Relaxed surfaces of KMo10Ti3S26 (Pm)

Miller indices refer to the conventional cell with roughly a = 11.7 Å, b = 8.3 Å, c = 11.7 Å, beta = 120.0°. A slab's termination, or an adsorbate's site, needn't be the most stable one. Unless it was free, the lattice is the bulk crystal's, which may come from another functional.

A (010) slab with H added as an adsorbate (1 H, 2 K, 20 Mo, 52 S and 6 Ti atoms), relaxed in RPBE with the first 53 atoms held:
81
Lattice="11.7545 0 0 -0.0018 20.3628 0 0 0 24.2408" pbc="T T F"
K 4.234 2.952 6.826
S 6.832 0.239 9.339
S 3.57 1.047 9.34
S 0.398 1.818 9.317
S 9.048 2.569 9.34
S 2.648 4.149 9.346
S 11.262 4.967 9.328
S 8.127 5.802 9.344
S 4.997 6.548 9.341
S 1.81 7.282 9.326
S 10.411 8.11 9.324
S 7.242 8.911 9.317
S 4.097 9.614 9.315
S 0.962 10.409 9.327
S 9.439 11.228 9.33
S 6.274 11.992 9.311
S 3.179 12.74 9.321
S 8.521 14.321 9.33
S 5.387 15.148 9.315
S 2.253 15.993 9.321
S 10.875 16.743 9.32
S 7.684 17.466 9.317
S 4.536 18.295 9.319
S 1.364 19.099 9.309
S 9.969 19.805 9.313
S 5.887 3.397 9.378
S 0 13.574 9.377
Ti 11.298 11.684 10.845
Ti 1.87 14.126 10.846
Ti 10.345 14.915 10.841
Mo 8.658 0.722 10.875
Ti 5.422 1.503 10.896
Mo 2.165 2.315 10.879
Mo 10.84 3.13 10.876
Ti 7.748 3.944 10.895
Ti 4.469 4.734 10.9
Mo 1.309 5.477 10.876
Mo 9.947 6.298 10.877
Mo 6.793 7.134 10.879
Mo 3.613 7.824 10.876
Mo 0.471 8.592 10.871
Mo 9.036 9.394 10.872
Mo 5.872 10.176 10.872
Mo 2.779 10.904 10.866
Mo 8.041 12.497 10.862
Mo 4.962 13.312 10.865
Mo 7.186 15.659 10.865
Mo 4.069 16.48 10.864
Mo 0.915 17.315 10.862
Mo 9.489 18.006 10.865
Mo 6.347 18.773 10.87
Mo 3.158 19.575 10.868
Mo 11.748 20.357 10.869
S 6.836 0.221 12.409
S 3.56 1.034 12.409
S 0.398 1.811 12.431
S 9.06 2.564 12.427
S 2.634 4.149 12.409
S 11.267 4.968 12.423
S 8.139 5.815 12.431
S 4.993 6.564 12.416
S 1.808 7.284 12.422
S 10.415 8.114 12.422
S 7.242 8.917 12.433
S 4.092 9.623 12.427
S 0.954 10.42 12.402
S 9.447 11.229 12.401
S 6.274 11.999 12.424
S 3.17 12.751 12.401
S 0.009 13.578 12.362
S 8.524 14.331 12.395
S 5.383 15.149 12.413
S 2.249 15.984 12.397
S 10.874 16.729 12.4
S 7.686 17.463 12.414
S 4.533 18.291 12.416
S 1.364 19.092 12.423
S 9.973 19.796 12.427
S 5.691 3.338 12.597
H 6.96 3.806 12.912
K 10.11 13.137 14.908

A (010) slab with OH added as an adsorbate (1 H, 2 K, 20 Mo, 1 O, 52 S and 6 Ti atoms), relaxed in RPBE with the first 53 atoms held:
82
Lattice="11.7545 0 0 -0.0018 20.3628 0 0 0 24.2408" pbc="T T F"
K 4.234 2.952 6.826
S 6.832 0.239 9.339
S 3.57 1.047 9.34
S 0.398 1.818 9.317
S 9.048 2.569 9.34
S 2.648 4.149 9.346
S 11.262 4.967 9.328
S 8.127 5.802 9.344
S 4.997 6.548 9.341
S 1.81 7.282 9.326
S 10.411 8.11 9.324
S 7.242 8.911 9.317
S 4.097 9.614 9.315
S 0.962 10.409 9.327
S 9.439 11.228 9.33
S 6.274 11.992 9.311
S 3.179 12.74 9.321
S 8.521 14.321 9.33
S 5.387 15.148 9.315
S 2.253 15.993 9.321
S 10.875 16.743 9.32
S 7.684 17.466 9.317
S 4.536 18.295 9.319
S 1.364 19.099 9.309
S 9.969 19.805 9.313
S 5.887 3.397 9.378
S 0 13.574 9.377
Ti 11.298 11.684 10.845
Ti 1.87 14.126 10.846
Ti 10.345 14.915 10.841
Mo 8.658 0.722 10.875
Ti 5.422 1.503 10.896
Mo 2.165 2.315 10.879
Mo 10.84 3.13 10.876
Ti 7.748 3.944 10.895
Ti 4.469 4.734 10.9
Mo 1.309 5.477 10.876
Mo 9.947 6.298 10.877
Mo 6.793 7.134 10.879
Mo 3.613 7.824 10.876
Mo 0.471 8.592 10.871
Mo 9.036 9.394 10.872
Mo 5.872 10.176 10.872
Mo 2.779 10.904 10.866
Mo 8.041 12.497 10.862
Mo 4.962 13.312 10.865
Mo 7.186 15.659 10.865
Mo 4.069 16.48 10.864
Mo 0.915 17.315 10.862
Mo 9.489 18.006 10.865
Mo 6.347 18.773 10.87
Mo 3.158 19.575 10.868
Mo 11.748 20.357 10.869
S 0.014 13.583 12.211
S 6.84 0.227 12.414
S 3.563 1.047 12.41
S 0.398 1.811 12.43
S 9.057 2.559 12.42
S 5.878 3.392 12.364
S 2.645 4.14 12.411
S 11.265 4.966 12.426
S 8.132 5.812 12.42
S 4.999 6.561 12.421
S 1.808 7.284 12.424
S 10.414 8.111 12.421
S 7.243 8.918 12.432
S 4.091 9.623 12.429
S 0.947 10.42 12.404
S 9.463 11.225 12.401
S 6.276 12 12.428
S 3.168 12.759 12.407
S 8.536 14.341 12.394
S 5.387 15.15 12.411
S 2.248 15.974 12.408
S 10.868 16.726 12.402
S 7.685 17.465 12.413
S 4.534 18.292 12.417
S 1.364 19.092 12.425
S 9.973 19.796 12.426
O 0.022 13.597 13.928
H 0.825 14.107 14.161
K 9.266 12.859 15.056

A (010) slab (2 K, 20 Mo, 52 S and 6 Ti atoms), relaxed in RPBE with the first 53 atoms held:
80
Lattice="11.7545 0 0 -0.0018 20.3628 0 0 0 24.2408" pbc="T T F"
K 4.234 2.952 6.826
S 6.832 0.239 9.339
S 3.57 1.047 9.34
S 0.398 1.818 9.317
S 9.048 2.569 9.34
S 2.648 4.149 9.346
S 11.262 4.967 9.328
S 8.127 5.802 9.344
S 4.997 6.548 9.341
S 1.81 7.282 9.326
S 10.411 8.11 9.324
S 7.242 8.911 9.317
S 4.097 9.614 9.315
S 0.962 10.409 9.327
S 9.439 11.228 9.33
S 6.274 11.992 9.311
S 3.179 12.74 9.321
S 8.521 14.321 9.33
S 5.387 15.148 9.315
S 2.253 15.993 9.321
S 10.875 16.743 9.32
S 7.684 17.466 9.317
S 4.536 18.295 9.319
S 1.364 19.099 9.309
S 9.969 19.805 9.313
S 5.887 3.397 9.378
S 0 13.574 9.377
Ti 11.298 11.684 10.845
Ti 1.87 14.126 10.846
Ti 10.345 14.915 10.841
Mo 8.658 0.722 10.875
Ti 5.422 1.503 10.896
Mo 2.165 2.315 10.879
Mo 10.84 3.13 10.876
Ti 7.748 3.944 10.895
Ti 4.469 4.734 10.9
Mo 1.309 5.477 10.876
Mo 9.947 6.298 10.877
Mo 6.793 7.134 10.879
Mo 3.613 7.824 10.876
Mo 0.471 8.592 10.871
Mo 9.036 9.394 10.872
Mo 5.872 10.176 10.872
Mo 2.779 10.904 10.866
Mo 8.041 12.497 10.862
Mo 4.962 13.312 10.865
Mo 7.186 15.659 10.865
Mo 4.069 16.48 10.864
Mo 0.915 17.315 10.862
Mo 9.489 18.006 10.865
Mo 6.347 18.773 10.87
Mo 3.158 19.575 10.868
Mo 11.748 20.357 10.869
S 6.84 0.227 12.414
S 3.563 1.047 12.41
S 0.398 1.811 12.43
S 9.057 2.559 12.42
S 5.878 3.392 12.364
S 2.645 4.14 12.41
S 11.265 4.966 12.426
S 8.131 5.812 12.42
S 4.999 6.561 12.421
S 1.808 7.284 12.424
S 10.414 8.113 12.422
S 7.242 8.918 12.432
S 4.092 9.623 12.428
S 0.954 10.42 12.402
S 9.447 11.229 12.401
S 6.274 11.999 12.424
S 3.17 12.751 12.401
S 0.009 13.578 12.361
S 8.524 14.33 12.395
S 5.383 15.149 12.413
S 2.249 15.984 12.397
S 10.874 16.73 12.4
S 7.686 17.463 12.415
S 4.533 18.292 12.417
S 1.364 19.093 12.424
S 9.973 19.796 12.426
K 10.128 13.138 14.91
